Relaxed structures from a DFT study of these cases:
- an O vacancy near the interface of amorphous Al2O3 on amorphous InGaZn4O7
- an O vacancy with added N near the interface of amorphous Al2O3 on amorphous InGaZn4O7

They can include metastable forms and reference structures, such as a clean host or a free molecule. Learned potentials proposed many of the starting structures, and made any amorphous part.

A periodic cell (Al52Ga11In11NO154Zn44, charge +3), relaxed in r2SCAN:
273
Lattice="11 0 0 0 11 0 0 0 25.5228" pbc="T T T"
Al 3.629 1.334 0.016
Zn 3.559 4.354 0.037
Zn 0.567 1.323 0.161
O 5.506 3.871 0.165
O 8.572 7.745 0.202
Zn 2.344 6.883 0.265
Al 10.701 4.57 0.354
Zn 10.543 7.877 0.43
Zn 5.101 8.627 0.391
Ga 6.663 0.494 0.493
O 7.019 9.724 0.599
In 7.569 5.828 0.663
O 3.209 8.791 0.774
Zn 8.606 2.338 1.379
O 2.998 5.572 1.445
O 6.011 7.195 1.476
O 3.927 1.873 1.68
O 10.414 1.576 1.805
O 6.866 1.368 2.102
O 7.727 4 2.057
O 0.835 7.6 2.141
In 7.736 8.46 2.142
In 5.67 3.192 2.226
O 10.84 4.47 2.16
Zn 4.449 6.502 2.392
Zn 1.351 5.716 2.555
O 8.701 6.624 2.619
Zn 2.341 8.877 2.564
Zn 10.63 10.902 2.718
Ga 3.022 0.956 3.004
O 9.503 9.371 3.019
O 1.626 10.675 2.992
Zn 0.313 2.771 3.162
O 4.819 4.856 3.368
Zn 10.434 7.662 3.515
In 8.922 4.812 3.62
O 3.755 7.894 3.625
O 6.933 9.586 3.707
Zn 6.251 0.558 3.767
O 2.131 2.397 3.833
O 4.327 10.935 3.809
O 5.392 2.439 4.279
Zn 5.227 8.925 4.41
O 1.927 5.465 4.466
O 10.16 3.369 4.727
In 3.388 3.832 4.688
Ga 8.64 10.044 4.651
O 10.255 0.206 4.783
Zn 5.732 5.708 4.826
O 0.888 8.432 4.894
Zn 1.047 10.395 4.965
O 9.878 6.356 5.095
Zn 2.55 7.32 5.056
O 7.528 4.945 5.255
O 7.647 0.518 5.355
O 6.312 7.331 5.594
Zn 4.193 0.436 5.682
In 0.326 4.86 5.742
Zn 9.393 1.651 5.878
In 6.44 3.096 5.947
Ga 8.098 6.845 5.93
O 8.835 8.705 5.947
O 2.326 0.184 6.212
O 4.745 4.5 6.172
O 5.046 9.723 6.193
O 1.76 3.553 6.623
In 10.733 8.027 6.6
Zn 6.61 10.756 6.829
O 3.167 7.729 6.852
O 5.349 1.45 6.975
Zn 1.378 1.629 6.978
O 8.091 2.617 7.146
Zn 5.217 8.078 7.184
O 0.498 6.193 7.428
Zn 2.626 9.574 7.416
O 10.562 1.49 7.601
O 8.577 6.793 7.777
O 0.663 9.379 7.827
Zn 4.622 5.132 7.973
Zn 2.231 6.827 8.261
O 6.738 9.684 8.436
Zn 4.135 1.185 8.462
Ga 1.888 3.831 8.471
Zn 6.947 2.246 8.644
Zn 9.632 2.891 8.602
O 5.49 6.79 8.594
Zn 10.845 10.888 8.709
O 2.48 2.109 8.842
Zn 10.123 5.742 8.882
O 3.722 10.292 8.904
O 5.879 3.978 8.957
Zn 7.156 5.662 9.036
In 8.316 8.48 9.046
O 3.005 5.134 9.077
O 0.288 4.008 9.352
O 8.667 4.485 9.387
O 5.593 1.426 9.847
O 9.222 10.198 9.81
Zn 5.546 10.27 9.823
O 2.426 7.639 9.973
O 8.434 2.046 10.149
O 10.354 7.199 10.166
O 0.942 0.073 10.333
Zn 5.424 7.441 10.448
O 7.419 7.203 10.458
Ga 5.316 3.161 10.558
In 2.588 9.649 10.625
Ga 8.191 0.395 10.912
In 2.161 1.738 10.933
Ga 0.974 7.254 11.038
Ga 8.413 3.727 11.162
Zn 3.332 5.283 11.155
Zn 0.336 4.424 11.295
O 3.677 3.322 11.369
O 4.644 9.038 11.415
Zn 10.549 9.932 11.382
O 6.637 3.877 11.634
O 6.673 10.562 11.639
O 3.378 0.29 11.732
Zn 8.909 6.972 11.702
O 9.595 5.061 11.826
O 4.916 6.177 11.909
O 1.039 8.825 11.974
O 0.673 2.681 12.072
O 1.608 5.772 12.054
O 9.427 0.282 12.298
Al 4.844 10.621 12.436
O 9.342 8.627 12.646
Zn 6.457 5.403 12.836
Ga 10.244 1.774 12.944
O 8.735 2.832 12.949
Zn 4.776 7.726 13.128
Zn 7.806 9.642 13.142
N 5.297 1.462 13.22
O 6.507 1.493 13.413
O 8.014 6.245 13.671
Zn 10.972 8.582 13.712
Zn 9.75 5.404 13.786
O 3 7.535 13.845
Zn 4.395 3.161 13.923
Al 2.038 6.054 14.037
Zn 1.325 3.017 14.108
O 2.78 4.334 14.13
O 6.366 8.326 14.104
O 4.359 9.974 14.099
O 0.353 1.321 14.288
O 0.299 6.721 14.293
Ga 7.594 2.87 14.36
O 6.256 4.125 14.463
O 10.631 3.964 14.57
O 1.246 9.719 14.651
O 7.232 10.581 14.723
Al 2.879 9.057 14.769
Al 7.644 7.408 14.999
Al 5.736 9.769 15.328
Al 0.427 0.056 15.472
O 4.199 2.806 15.839
O 9.125 7.913 15.812
O 7.979 1.915 15.853
O 9.788 10.491 15.931
Al 8.172 0.179 16.041
O 1.964 5.923 15.966
Al 3.037 4.231 16.126
Al 6.127 4.949 16.089
O 4.442 5.436 16.09
Al 0.375 6.74 16.117
O 6.83 6.521 16.24
O 1.511 3.206 16.277
Al 10.857 3.907 16.283
O 3.287 8.736 16.413
O 5.314 0.118 16.575
O 6.406 8.912 16.738
O 10.282 5.547 16.807
O 7.582 4.249 16.934
Al 9.864 9.017 16.948
O 1.018 0.508 16.976
O 0.489 8.28 16.994
Al 4.791 1.72 17.074
O 9.912 2.954 17.334
Al 3.587 6.211 17.521
Al 1.653 1.956 17.576
Al 8.034 2.591 17.575
Al 8.725 5.398 17.693
Al 2.121 8.73 17.715
O 7.758 0.01 17.762
Al 6.459 7.481 17.844
O 3.312 1.523 18.022
O 3.11 4.535 17.962
Al 6.107 10.237 18.012
O 6.134 2.47 18.065
O 5.105 6.456 18.441
O 2.519 7.207 18.513
O 7.818 6.599 18.609
O 9.551 9.418 18.654
O 2.297 10.025 18.86
O 1.111 2.878 18.976
O 8.793 1.894 19.115
O 5.96 8.796 19.095
Al 10.231 3.05 19.186
O 9.192 4.553 19.213
Al 8.979 0.121 19.262
O 5.173 0.173 19.345
Al 3.398 0.33 19.314
Al 2.529 4.094 19.573
Al 5.76 3.06 19.693
O 1.154 5.291 20.015
O 6.487 4.645 20.074
Al 5.233 5.882 20.117
O 0.769 8.38 20.136
Al 10.04 8.472 20.065
O 3.984 3.047 20.158
Al 8.175 5.613 20.234
O 10.713 0.254 20.26
Al 2.045 6.961 20.273
Al 1.221 10.119 20.42
O 9.376 6.963 20.502
O 3.587 5.546 20.608
Al 5.057 8.605 20.598
O 7.801 10.755 20.566
O 2.48 0.396 20.82
Al 6.168 0.313 20.913
O 10.551 3.035 20.996
O 3.326 8.3 20.954
O 6.002 2.054 21.134
O 5.89 7.121 21.202
Al 0.552 4.429 21.419
Al 10.782 1.419 21.688
O 9.564 9.166 21.653
O 5.314 9.952 21.67
Al 4.383 2.584 21.872
O 2.152 3.802 22.02
O 8.35 5.563 22.078
O 1.831 6.617 22.112
Al 9.046 7.305 22.216
Al 8.447 10.457 22.24
O 0.977 10.048 22.373
O 9.263 1.109 22.526
Al 3.285 5.322 22.493
Al 2.382 0.3 22.599
Al 2.969 8.053 22.726
O 4.019 1.116 22.779
O 4.734 4.072 22.814
O 6.857 0.306 22.976
O 1.104 1.6 22.951
O 10.777 4.842 22.975
O 7.641 7.946 23.019
O 4.216 6.821 23.146
Al 5.986 7.212 23.103
O 10.437 7.49 23.322
O 7.563 3.375 23.411
Al 8.963 4.579 23.367
Al 10.643 9.302 23.394
Al 5.085 10.533 23.397
Al 7.919 1.652 23.534
O 3.277 9.824 23.493
Al 1.655 3.255 23.747
Al 0.818 6.35 23.652
O 8.989 9.937 23.913
Al 6.051 4.214 24.008
O 2.3 5.09 24.092
O 5.769 8.853 24.119
O 6.53 5.88 24.244
O 1.937 7.855 24.205
Al 7.722 8.882 24.572
O 3.037 2.716 24.719
Al 2.133 9.548 25.009
O 5.061 0.389 25.093
O 0.416 3.16 25.101
O 0.314 9.527 25.116
O 9.084 4.723 25.154
O 8.032 1.464 25.263
O 0.382 6.132 25.449
O 2.191 0.299 25.512

A periodic cell (Al52Ga11In11NO154Zn44, charge +3), relaxed in r2SCAN:
273
Lattice="11 0 0 0 11 0 0 0 25.5228" pbc="T T T"
O 2.193 0.3 0.035
Al 3.629 1.335 0.035
Zn 3.573 4.35 0.058
Zn 0.559 1.312 0.181
O 5.521 3.888 0.177
Zn 2.373 6.862 0.236
O 8.568 7.754 0.204
Al 10.697 4.576 0.361
Zn 10.543 7.89 0.435
Zn 5.1 8.634 0.392
Ga 6.662 0.502 0.495
O 7.009 9.73 0.612
In 7.564 5.835 0.66
O 3.209 8.787 0.776
Zn 8.612 2.346 1.384
O 3.007 5.579 1.459
O 6.015 7.2 1.474
O 3.942 1.894 1.69
O 10.414 1.582 1.827
O 6.87 1.381 2.105
O 7.732 4.005 2.071
O 0.823 7.619 2.137
In 5.676 3.203 2.245
O 10.841 4.484 2.166
In 7.733 8.466 2.154
Zn 4.461 6.509 2.4
Zn 1.35 5.74 2.547
O 8.708 6.636 2.62
Zn 2.338 8.877 2.566
Zn 10.643 10.914 2.752
Ga 3.029 0.967 3.002
O 9.5 9.384 3.034
O 1.639 10.686 3.004
Zn 0.329 2.791 3.166
O 4.85 4.875 3.396
Zn 10.442 7.679 3.525
In 8.934 4.831 3.623
O 3.765 7.904 3.624
O 6.936 9.57 3.742
Zn 6.292 0.545 3.755
O 2.149 2.417 3.836
O 4.358 10.943 3.777
O 5.376 2.432 4.318
Zn 5.19 8.976 4.428
O 1.932 5.483 4.457
O 10.176 3.389 4.732
In 3.396 3.867 4.703
Ga 8.66 10.041 4.677
O 10.281 0.201 4.806
Zn 5.742 5.767 4.858
O 0.927 8.444 4.88
Zn 1.094 10.409 4.989
O 9.894 6.376 5.101
Zn 2.582 7.318 5.07
O 7.54 4.976 5.258
O 7.655 0.513 5.361
Zn 4.261 0.587 5.616
O 6.354 7.373 5.645
In 0.338 4.889 5.744
Zn 9.412 1.667 5.869
In 6.463 3.146 5.948
Ga 8.138 6.865 5.963
O 8.891 8.72 5.984
O 2.405 0.259 6.171
O 4.767 4.536 6.188
O 4.941 9.774 6.214
O 1.8 3.603 6.613
In 10.8 8.063 6.609
O 3.261 7.676 6.848
Zn 6.582 10.773 6.822
Zn 1.424 1.679 6.926
O 5.394 1.492 7.004
O 8.112 2.638 7.135
Zn 5.323 8.128 7.239
Zn 2.875 9.606 7.295
O 0.515 6.216 7.44
O 10.614 1.523 7.549
O 8.588 6.804 7.811
O 0.886 9.373 7.758
Zn 4.638 5.184 7.988
Zn 2.253 6.879 8.264
O 6.679 9.624 8.371
Zn 4.155 1.201 8.47
Ga 1.905 3.86 8.467
Zn 6.942 2.281 8.638
Zn 9.659 2.916 8.563
Zn 10.977 10.872 8.56
O 5.507 6.815 8.661
O 2.508 2.139 8.835
Zn 10.123 5.759 8.89
O 3.823 10.306 8.945
O 5.867 3.993 8.988
O 3.014 5.159 9.085
Zn 7.162 5.68 9.073
In 8.272 8.503 9.068
O 0.299 4.009 9.344
O 8.661 4.495 9.398
O 9.417 10.145 9.617
O 5.593 1.438 9.869
Zn 5.647 10.346 9.914
O 2.491 7.636 10.001
O 8.493 2.05 10.055
O 0.983 0.079 10.232
O 10.42 7.146 10.23
O 7.439 7.206 10.496
Zn 5.447 7.483 10.513
In 2.573 9.675 10.526
Ga 5.283 3.151 10.566
Ga 8.447 0.361 10.729
In 2.096 1.772 10.91
Zn 3.343 5.286 11.136
Ga 1.04 7.25 11.075
Ga 8.406 3.665 11.151
Zn 0.309 4.436 11.291
Zn 10.631 9.889 11.323
O 7.062 10.339 11.289
O 3.651 3.319 11.386
O 4.623 9.082 11.558
O 6.622 3.799 11.666
Zn 8.95 6.967 11.725
O 9.553 4.994 11.848
O 3.128 0.303 11.914
O 4.942 6.157 11.914
O 1.114 8.835 11.99
O 0.653 2.701 12.087
O 1.62 5.746 12.062
O 9.592 0.296 12.177
O 9.386 8.648 12.628
Al 4.358 10.431 12.677
Zn 6.506 5.381 12.828
O 8.64 2.692 12.921
O 5.703 0.696 13.025
Ga 10.243 1.787 12.989
Zn 7.805 9.685 13.021
Zn 4.789 7.599 13.229
N 5.717 1.865 13.389
O 8.031 6.282 13.644
Zn 10.984 8.581 13.703
Zn 9.695 5.316 13.804
Zn 4.383 3.298 13.874
O 2.993 7.439 13.883
Al 1.966 5.996 14.02
Zn 1.351 2.938 14.123
O 2.742 4.315 14.121
O 6.359 8.35 14.101
Ga 7.373 2.669 14.233
O 0.239 6.687 14.247
O 0.404 1.226 14.263
O 4.22 9.866 14.34
O 10.603 3.854 14.522
O 6.274 4.173 14.452
O 7.28 10.594 14.67
O 1.263 9.588 14.797
Al 7.659 7.423 14.983
Al 2.845 8.83 14.967
Al 5.807 9.776 15.318
Al 0.444 0.004 15.494
O 7.915 1.92 15.812
O 4.196 2.804 15.79
O 9.157 7.883 15.802
O 1.863 5.885 15.933
O 9.788 10.472 15.933
Al 8.188 0.196 16.015
O 4.415 5.465 16.023
Al 3.013 4.255 16.126
Al 6.109 4.966 16.072
Al 0.266 6.723 16.077
Al 10.814 3.855 16.246
O 6.831 6.535 16.22
O 1.494 3.189 16.259
O 5.313 0.107 16.562
O 3.232 8.306 16.583
O 10.203 5.489 16.736
O 6.455 8.931 16.735
O 0.99 0.5 17
Al 4.776 1.719 17.044
O 7.512 4.244 16.977
Al 9.834 9.006 16.964
O 0.425 8.208 17.061
O 9.873 2.915 17.317
Al 3.545 6.363 17.411
Al 1.632 1.955 17.568
Al 7.984 2.573 17.556
O 7.759 0.053 17.742
Al 8.681 5.381 17.683
Al 6.451 7.491 17.837
O 3.112 4.598 17.915
Al 2.006 8.603 17.87
O 3.296 1.517 17.992
Al 6.118 10.257 18.015
O 6.095 2.449 18.06
O 5.067 6.497 18.401
O 7.803 6.605 18.599
O 2.451 7.101 18.613
O 9.512 9.434 18.657
O 2.3 10.007 18.845
O 1.092 2.904 18.944
O 8.754 1.919 19.131
O 5.95 8.812 19.086
Al 10.205 3.057 19.177
O 9.193 4.571 19.206
Al 8.962 0.147 19.264
O 5.158 0.176 19.338
Al 3.386 0.328 19.293
Al 2.514 4.133 19.506
Al 5.726 3.077 19.677
O 6.458 4.665 20.048
O 3.945 3.073 20.129
O 1.141 5.259 20.061
Al 5.199 5.905 20.075
O 0.752 8.391 20.105
Al 10.017 8.49 20.064
Al 8.161 5.622 20.224
O 10.699 0.255 20.252
Al 2.035 6.916 20.332
Al 1.209 10.123 20.419
O 9.345 6.986 20.495
O 3.575 5.556 20.632
Al 5.04 8.621 20.593
O 7.779 10.768 20.564
O 2.465 0.404 20.801
Al 6.146 0.337 20.912
O 10.552 3.012 20.991
O 3.308 8.313 20.972
O 5.955 2.075 21.122
O 5.867 7.131 21.187
Al 0.568 4.372 21.447
Al 10.773 1.403 21.694
O 9.556 9.179 21.656
O 5.299 9.968 21.668
Al 4.325 2.613 21.858
O 2.173 3.777 22.074
O 8.354 5.56 22.072
O 1.824 6.618 22.142
Al 9.035 7.306 22.214
Al 8.425 10.461 22.238
O 0.967 10.051 22.357
O 9.252 1.105 22.527
Al 3.291 5.323 22.517
Al 2.375 0.305 22.588
Al 2.963 8.067 22.742
O 3.998 1.131 22.77
O 4.729 4.078 22.822
O 6.842 0.323 22.973
O 1.091 1.59 22.967
O 10.781 4.824 22.988
O 7.631 7.952 23.012
Al 5.978 7.218 23.093
O 4.21 6.834 23.163
O 10.428 7.493 23.318
O 7.562 3.377 23.412
Al 8.96 4.58 23.367
Al 10.629 9.31 23.389
Al 5.075 10.551 23.396
Al 7.914 1.656 23.538
O 3.264 9.841 23.503
Al 0.803 6.352 23.663
Al 1.655 3.248 23.782
O 8.971 9.942 23.913
Al 6.05 4.218 24.007
O 2.306 5.104 24.123
O 5.766 8.867 24.118
O 6.53 5.886 24.234
O 1.923 7.87 24.214
Al 7.71 8.883 24.574
O 3.04 2.717 24.742
Al 2.126 9.556 25.024
O 5.061 0.402 25.093
O 0.415 3.157 25.126
O 0.303 9.549 25.107
O 9.08 4.725 25.157
O 8.034 1.47 25.268
O 0.374 6.139 25.455

A periodic cell (Al52Ga11In11NO154Zn44, charge +2, net moment 1 μB), relaxed in r2SCAN:
273
Lattice="11 0 0 0 11 0 0 0 25.5228" pbc="T T T"
O 2.186 0.32 0.023
Al 3.624 1.357 0.042
Zn 3.57 4.379 0.058
Zn 0.552 1.329 0.18
O 5.523 3.906 0.178
O 8.556 7.756 0.19
Zn 2.301 6.912 0.297
Al 10.682 4.585 0.354
Zn 10.521 7.905 0.439
Zn 5.087 8.648 0.39
Ga 6.648 0.509 0.515
O 7.001 9.738 0.602
In 7.555 5.83 0.665
O 3.2 8.816 0.785
Zn 8.614 2.34 1.395
O 6.01 7.21 1.446
O 2.988 5.595 1.453
O 3.942 1.913 1.696
O 10.416 1.579 1.822
O 6.87 1.386 2.12
O 7.756 4.006 2.07
O 0.836 7.618 2.112
In 7.73 8.462 2.143
O 10.84 4.482 2.15
In 5.704 3.218 2.268
Zn 4.451 6.537 2.376
Zn 1.336 5.728 2.563
O 8.702 6.628 2.608
Zn 2.34 8.881 2.594
Zn 10.65 10.913 2.756
Ga 3.031 0.972 3.006
O 9.514 9.372 3.003
O 1.646 10.689 3.007
Zn 0.325 2.794 3.162
O 4.884 4.908 3.33
Zn 10.455 7.673 3.525
In 8.936 4.831 3.645
O 3.774 7.916 3.626
O 6.934 9.577 3.703
Zn 6.307 0.622 3.822
O 2.146 2.42 3.837
O 4.382 10.989 3.781
O 5.441 2.528 4.379
O 1.935 5.467 4.443
Zn 5.213 8.992 4.436
In 3.439 3.869 4.627
Ga 8.648 10.015 4.649
O 10.198 3.388 4.724
O 10.279 0.189 4.792
Zn 5.732 5.81 4.834
O 0.947 8.418 4.858
Zn 1.08 10.374 5.006
O 9.941 6.35 5.083
Zn 2.611 7.285 5.08
O 7.547 5.04 5.272
O 7.652 0.46 5.351
Zn 4.243 0.596 5.622
O 6.363 7.416 5.624
In 0.373 4.858 5.757
Zn 9.389 1.615 5.875
Ga 8.144 6.868 5.938
O 8.928 8.684 5.919
O 4.618 4.714 6.098
O 2.393 0.245 6.161
In 6.404 3.301 6.163
O 4.916 9.774 6.217
In 10.819 8.02 6.6
O 1.811 3.576 6.677
Zn 1.402 1.683 6.829
Zn 6.554 10.823 6.83
O 3.266 7.659 6.854
O 5.334 1.491 6.979
O 8.177 2.537 7.115
Zn 5.335 8.131 7.234
Zn 2.896 9.594 7.305
O 0.566 6.191 7.445
O 10.663 1.481 7.562
O 0.898 9.359 7.712
O 8.654 6.826 7.783
Zn 4.633 5.201 7.981
O 6.193 4.09 8.224
Zn 2.309 6.823 8.28
O 6.706 9.61 8.326
Zn 4.153 1.227 8.477
Zn 9.689 2.892 8.523
Ga 1.948 3.808 8.528
Zn 0.022 10.841 8.566
Zn 7.002 2.399 8.722
O 5.509 6.837 8.663
Zn 7.231 5.65 8.9
Zn 10.188 5.738 8.896
O 3.842 10.309 8.95
O 2.567 2.144 9.021
In 8.273 8.495 9.071
O 3.088 5.081 9.18
O 0.338 3.991 9.372
O 8.741 4.479 9.379
O 9.459 10.108 9.617
O 5.659 1.418 9.776
Zn 5.678 10.295 9.869
O 2.532 7.63 9.981
O 8.539 2.034 10.067
O 1.001 0.011 10.254
O 10.497 7.072 10.274
O 7.486 7.144 10.461
Zn 5.484 7.426 10.509
In 2.63 9.638 10.554
Ga 8.501 0.335 10.723
In 2.051 1.696 11.018
Ga 8.425 3.67 11.108
Ga 1.132 7.195 11.088
Zn 3.479 5.082 11.209
O 7.112 10.295 11.241
Ga 5.437 2.44 11.273
Zn 0.337 4.44 11.297
Zn 10.666 9.855 11.34
O 6.607 3.87 11.42
O 4.684 9.074 11.551
Zn 8.99 6.942 11.699
O 3.795 3.166 11.79
O 3.132 0.222 11.939
O 9.567 4.944 11.874
O 4.957 6.152 11.943
O 1.145 8.779 12.008
O 0.616 2.699 12.127
O 1.707 5.692 12.071
O 9.632 0.294 12.18
N 5.598 1.054 12.647
O 9.398 8.625 12.632
Al 4.506 10.482 12.658
Zn 6.535 5.341 12.755
O 8.493 2.624 12.911
Ga 10.164 1.818 13.041
Zn 7.805 9.664 13
Zn 4.792 7.633 13.201
O 8.025 6.26 13.632
Zn 0.007 8.553 13.694
Zn 9.686 5.303 13.815
O 5.666 1.669 13.86
Zn 4.348 3.332 13.916
O 3.004 7.457 13.895
Al 1.986 6.016 14.041
Zn 1.31 2.938 14.141
O 6.38 8.362 14.087
O 2.662 4.331 14.196
O 0.364 1.224 14.278
Ga 7.294 2.641 14.282
O 0.242 6.644 14.257
O 4.251 9.884 14.316
O 6.235 4.18 14.414
O 10.482 3.762 14.522
O 7.27 10.623 14.629
O 1.254 9.591 14.803
Al 2.863 8.873 14.945
Al 7.656 7.412 14.959
Al 5.807 9.811 15.301
Al 0.418 10.997 15.498
O 7.894 1.917 15.837
O 4.142 2.847 15.83
O 9.152 7.86 15.805
O 9.76 10.462 15.936
Al 8.161 0.192 16.007
Al 6.075 4.978 16.048
O 4.388 5.478 16.023
O 1.878 5.954 15.99
Al 0.25 6.724 16.092
Al 10.742 3.82 16.241
Al 2.973 4.266 16.15
O 6.809 6.544 16.201
O 1.433 3.214 16.285
O 5.294 0.116 16.578
O 3.226 8.365 16.575
O 10.176 5.471 16.717
O 6.468 8.959 16.722
O 0.957 0.514 17.002
Al 4.74 1.732 17.035
O 7.477 4.243 16.962
Al 9.806 9.001 16.965
O 0.401 8.216 17.071
O 9.828 2.898 17.344
Al 3.498 6.381 17.392
Al 1.599 1.967 17.581
Al 7.942 2.564 17.573
O 7.742 0.076 17.748
Al 8.645 5.383 17.666
Al 6.424 7.506 17.812
Al 1.995 8.634 17.849
O 3.084 4.618 17.933
O 3.265 1.524 17.999
Al 6.099 10.274 18.013
O 6.064 2.451 18.066
O 5.035 6.519 18.382
O 7.775 6.615 18.58
O 2.434 7.139 18.613
O 9.489 9.448 18.658
O 2.268 10.024 18.851
O 1.062 2.912 18.965
O 5.926 8.823 19.072
O 8.71 1.935 19.167
Al 10.168 3.067 19.192
O 9.165 4.589 19.198
O 5.136 0.182 19.349
Al 8.938 0.161 19.268
Al 3.365 0.338 19.297
Al 2.492 4.149 19.518
Al 5.7 3.089 19.676
O 6.431 4.681 20.036
O 3.924 3.082 20.135
O 1.116 5.282 20.065
Al 5.173 5.924 20.053
O 0.73 8.405 20.126
Al 9.998 8.51 20.064
Al 8.133 5.643 20.213
O 10.68 0.272 20.254
Al 2.015 6.941 20.33
Al 1.19 10.137 20.426
O 9.31 7.01 20.484
O 3.556 5.571 20.627
Al 5.025 8.637 20.586
O 7.759 10.771 20.568
O 2.449 0.414 20.808
Al 6.128 0.349 20.916
O 10.52 3.03 21.003
O 3.294 8.331 20.974
O 5.939 2.088 21.122
O 5.851 7.143 21.172
Al 0.547 4.388 21.447
Al 10.757 1.418 21.7
O 9.542 9.196 21.657
O 5.287 9.976 21.672
Al 4.312 2.623 21.859
O 2.155 3.79 22.063
O 8.34 5.573 22.061
O 1.815 6.637 22.142
Al 9.022 7.318 22.209
Al 8.408 10.47 22.242
O 0.949 10.072 22.363
O 9.237 1.114 22.534
Al 3.276 5.337 22.513
Al 2.36 0.319 22.594
Al 2.955 8.075 22.747
O 3.986 1.142 22.772
O 4.714 4.089 22.821
O 6.827 0.336 22.974
O 1.08 1.608 22.965
O 10.763 4.846 22.983
O 7.616 7.969 23
Al 5.967 7.226 23.084
O 4.202 6.841 23.155
O 10.419 7.507 23.308
O 7.548 3.386 23.405
Al 8.943 4.593 23.36
Al 10.615 9.323 23.39
Al 5.063 10.56 23.4
Al 7.9 1.666 23.546
O 3.251 9.852 23.503
Al 0.797 6.365 23.664
Al 1.65 3.267 23.781
O 8.956 9.95 23.915
Al 6.039 4.23 24.005
O 2.287 5.109 24.113
O 5.75 8.876 24.112
O 6.527 5.896 24.219
O 1.919 7.879 24.223
Al 7.694 8.891 24.572
O 3.036 2.738 24.745
Al 2.117 9.572 25.027
O 5.051 0.415 25.098
O 0.402 3.168 25.115
O 9.066 4.733 25.146
O 0.294 9.56 25.106
O 8.015 1.479 25.274
O 0.348 6.151 25.445
